Relaxed crystal structures

NiSiO4 (C2/m), relaxed in r2SCAN+U:
{"group": "C2/m", "cell": {"a": 5.534, "b": 12.029, "c": 4.574, "beta": 123.59}, "sites": [["Ni", "2a", 0, 0, 0], ["Ni", "2b", 0, 0.5, 0], ["Si", "4h", 0, 0.1801, 0.5], ["O", "4f", 0.25, 0.25, 0.5], ["O", "4i", 0.384, 0, 0.505], ["O", "8j", 0.1684, 0.1059, 0.8607]]}

NiSiO4 (Cmcm), relaxed in r2SCAN+U:
{"group": "Cmcm", "cell": {"a": 5.123, "b": 7.73, "c": 5.952}, "sites": [["Ni", "4a", 0, 0, 0], ["Si", "4c", 0, 0.3498, 0.25], ["O", "8f", 0, 0.2361, 0.0195], ["O", "8g", 0.253, 0.4816, 0.25]]}

Ni3Si4O10(O2)2 (P-1), relaxed in r2SCAN+U:
{"group": "P-1", "cell": {"a": 5.297, "b": 5.298, "c": 9.515, "alpha": 92.93, "beta": 92.33, "gamma": 119.77}, "sites": [["Ni", "1a", 0, 0, 0], ["Ni", "2i", 0.3244, 0.6518, 0.9996], ["Si", "2i", 0.0465, 0.3853, 0.2921], ["Si", "2i", 0.2841, 0.2817, 0.7084], ["O", "2i", 0.0171, 0.352, 0.117], ["O", "2i", 0.1091, 0.9391, 0.6537], ["O", "2i", 0.1109, 0.4394, 0.6508], ["O", "2i", 0.3111, 0.3087, 0.8836], ["O", "2i", 0.3575, 0.0238, 0.0989], ["O", "2i", 0.3716, 0.0423, 0.2393], ["O", "2i", 0.3897, 0.5618, 0.3447]]}

NiSiO4 (Cm), relaxed in r2SCAN+U:
{"group": "Cm", "cell": {"a": 5.249, "b": 9.099, "c": 37.276, "beta": 92.67}, "sites": [["Ni", "2a", 0.3444, 0, 0.0334], ["Ni", "4b", 0.3437, 0.3331, 0.0331], ["Ni", "2a", 0.0216, 0, 0.0971], ["Ni", "4b", 0.0358, 0.3294, 0.0973], ["Ni", "2a", 0.6565, 0, 0.9697], ["Ni", "4b", 0.6572, 0.3329, 0.9698], ["Ni", "2a", 0.9657, 0, 0.9064], ["Ni", "4b", 0.9758, 0.3368, 0.9047], ["Si", "4b", 0.3875, 0.3346, 0.1717], ["Si", "4b", 0.439, 0.3336, 0.3335], ["Si", "4b", 0.4677, 0.3336, 0.4202], ["Si", "4b", 0.6065, 0.3343, 0.8334], ["Si", "4b", 0.5502, 0.3336, 0.6702], ["Si", "4b", 0.5215, 0.3336, 0.5835], ["O", "2a", -0.0004, 0, 0.0017], ["O", "4b", 0, 0.3341, 0.0014], ["O", "2a", 0.6853, 0, 0.0649], ["O", "4b", 0.6891, 0.3328, 0.0651], ["O", "2a", 0.297, 0, 0.9376], ["O", "4b", 0.3176, 0.3353, 0.9386], ["O", "4b", 0.3729, 0.3337, 0.1271], ["O", "4b", 0.6256, 0.3369, 0.8777], ["O", "2a", 0.3674, 0, 0.122], ["O", "2a", 0.3834, 0, 0.1578], ["O", "2a", 0.6525, 0, 0.8813], ["O", "2a", 0.3934, 0.5, 0.1868], ["O", "4b", 0.6416, 0.2495, 0.1858], ["O", "2a", 0.6046, 0.5, 0.8184], ["O", "4b", 0.3514, 0.2507, 0.8194], ["O", "4b", 0.4121, 0.0663, 0.2519], ["O", "4b", 0.5775, 0.0663, 0.752], ["O", "4b", 0.4949, 0.0663, 0.5018], ["O", "2a", 0.434, 0.5, 0.3188], ["O", "4b", 0.6843, 0.2501, 0.3191], ["O", "2a", 0.5551, 0.5, 0.685], ["O", "4b", 0.305, 0.25, 0.6847], ["O", "4b", 0.4533, 0.3344, 0.3769], ["O", "4b", 0.5359, 0.3344, 0.6269], ["O", "2a", 0.4479, 0, 0.3606], ["O", "2a", 0.4587, 0, 0.393], ["O", "2a", 0.5412, 0, 0.6431], ["O", "2a", 0.5304, 0, 0.6107], ["O", "2a", 0.4726, 0.5, 0.435], ["O", "4b", 0.7225, 0.25, 0.4346], ["O", "2a", 0.5166, 0.5, 0.5688], ["O", "4b", 0.2667, 0.25, 0.5691]]}

NiSiO4 (P1), relaxed in r2SCAN+U:
{"group": "P1", "cell": {"a": 5.252, "b": 5.254, "c": 36.592, "alpha": 90.48, "beta": 94.09, "gamma": 120.07}, "sites": [["Ni", "1a", 0, 0, 0], ["Ni", "1a", 0.0376, 0.3524, 0.0652], ["Ni", "1a", 0.2373, 0.9408, 0.8703], ["Ni", "1a", 0.285, 0.3059, 0.9347], ["Ni", "1a", 0.3339, 0.6664, 0.0002], ["Ni", "1a", 0.3795, 0.0366, 0.0653], ["Ni", "1a", 0.5831, 0.613, 0.8688], ["Ni", "1a", 0.6207, 0.9719, 0.9347], ["Ni", "1a", 0.6662, 0.3327, -0.0005], ["Ni", "1a", 0.7205, 0.6926, 0.0652], ["Ni", "1a", 0.9089, 0.2879, 0.8684], ["Ni", "1a", 0.953, 0.6389, 0.9349], ["Si", "1a", 0.1018, 0.0602, 0.1413], ["Si", "1a", 0.1311, 0.9394, 0.3012], ["Si", "1a", 0.1841, 0.241, 0.7958], ["Si", "1a", 0.2154, 0.8551, 0.5483], ["Si", "1a", 0.1934, 0.9759, 0.3898], ["Si", "1a", 0.2776, 0.8916, 0.6369], ["Si", "1a", 0.5156, 0.9091, 0.7957], ["Si", "1a", 0.7644, 0.3925, 0.1413], ["Si", "1a", 0.7982, 0.2729, 0.3012], ["Si", "1a", 0.8823, 0.1883, 0.5483], ["Si", "1a", 0.8604, 0.3094, 0.3898], ["Si", "1a", 0.9445, 0.2247, 0.6369], ["O", "1a", 0.0216, 0.6761, 0.0328], ["O", "1a", -0.0467, 0.099, 0.2864], ["O", "1a", -0.0451, 0.6001, 0.2863], ["O", "1a", 0.0682, 0.041, 0.0958], ["O", "1a", 0.038, 0.0152, 0.5335], ["O", "1a", 0.0386, 0.5156, 0.5334], ["O", "1a", 0.0377, 0.1492, 0.4046], ["O", "1a", 0.0372, 0.6487, 0.4047], ["O", "1a", 0.1198, 0.0626, 0.6517], ["O", "1a", 0.1227, 0.5643, 0.6517], ["O", "1a", 0.162, 0.9573, 0.3455], ["O", "1a", 0.2219, 0.2616, 0.841], ["O", "1a", 0.2465, 0.8735, 0.5926], ["O", "1a", 0.2672, 0.6317, 0.9031], ["O", "1a", 0.3091, 0.9846, 0.968], ["O", "1a", 0.3547, 0.3477, 0.0325], ["O", "1a", 0.336, 0.5692, 0.7813], ["O", "1a", 0.3988, 0.708, 0.0909], ["O", "1a", 0.3454, 0.075, 0.7806], ["O", "1a", 0.423, 0.7196, 0.1274], ["O", "1a", 0.4439, 0.2315, 0.1566], ["O", "1a", 0.4883, 0.7698, 0.212], ["O", "1a", 0.4096, 0.5634, 0.2314], ["O", "1a", 0.4542, 0.1004, 0.2864], ["O", "1a", 0.4944, 0.4806, 0.479], ["O", "1a", 0.4841, 0.6174, 0.329], ["O", "1a", 0.5492, 0.9335, 0.841], ["O", "1a", 0.5077, 0.6315, 0.3621], ["O", "1a", 0.5384, 0.0155, 0.5335], ["O", "1a", 0.5374, 0.1489, 0.4046], ["O", "1a", 0.5863, 0.2807, 0.9023], ["O", "1a", 0.5682, 0.533, 0.5761], ["O", "1a", 0.5914, 0.5468, 0.6091], ["O", "1a", 0.5814, 0.6838, 0.459], ["O", "1a", 0.6214, 0.066, 0.6517], ["O", "1a", 0.6449, 0.6522, 0.9676], ["O", "1a", 0.6469, 0.5883, 0.7066], ["O", "1a", 0.6896, 0.0113, 0.0328], ["O", "1a", 0.7341, 0.3741, 0.0958], ["O", "1a", 0.8161, 0.5455, 0.7259], ["O", "1a", 0.84, 0.0646, 0.7813], ["O", "1a", 0.8296, 0.2914, 0.3455], ["O", "1a", 0.9419, 0.7323, 0.1559], ["O", "1a", 0.9447, 0.2338, 0.1556], ["O", "1a", 0.9115, 0.6207, 0.8445], ["O", "1a", 0.9135, 0.2064, 0.5926], ["O", "1a", 0.9379, 0.9618, 0.9029], ["O", "1a", 0.976, 0.319, 0.9675]]}

NiSiO4 (C2/m), relaxed in r2SCAN+U:
{"group": "C2/m", "cell": {"a": 5.228, "b": 9.032, "c": 25.055, "beta": 93.79}, "sites": [["Ni", "4g", 0, 0.1648, 0], ["Ni", "4i", 0.2092, 0, 0.0943], ["Ni", "8j", 0.1937, 0.34, 0.0922], ["Si", "8j", 0.0205, 0.1669, 0.5646], ["Si", "8j", 0.0609, 0.1681, 0.2018], ["O", "4h", 0, 0.1673, 0.5], ["O", "4i", 0.0235, 0, 0.5864], ["O", "4i", 0.047, 0, 0.2221], ["O", "4i", 0.1281, 0, 0.9497], ["O", "4i", 0.3861, 0, 0.6945], ["O", "4i", 0.4291, 0, 0.3319], ["O", "4i", 0.441, 0, 0.8719], ["O", "4i", 0.4922, 0, 0.4759], ["O", "8j", 0.0431, 0.1717, 0.1359], ["O", "8j", 0.1657, 0.3113, 0.9497], ["O", "8j", 0.1716, 0.2605, 0.7759], ["O", "8j", 0.2203, 0.2522, 0.4134]]}

NiSiO4 (P-1), relaxed in r2SCAN+U:
{"group": "P-1", "cell": {"a": 5.528, "b": 2.869, "c": 17.538, "alpha": 93.09, "beta": 96.35, "gamma": 90.01}, "sites": [["Ni", "2i", 0.035, 0.5787, 0.2385], ["Ni", "2i", 0.2867, 0.0382, 0.1157], ["Si", "2i", 0.2349, 0.4784, 0.9346], ["Si", "2i", 0.4477, 0.9027, 0.7052], ["O", "2i", 0.0217, 0.5397, 0.1204], ["O", "2i", 0.0994, 0.1568, 0.4217], ["O", "2i", 0.1949, 0.9154, 0.7432], ["O", "2i", 0.2359, 0.9951, 0.9854], ["O", "2i", 0.2476, 0.1802, 0.4776], ["O", "2i", 0.2997, 0.0775, 0.2348], ["O", "2i", 0.4592, 0.3871, 0.6577], ["O", "2i", 0.4729, 0.4642, 0.8917]]}
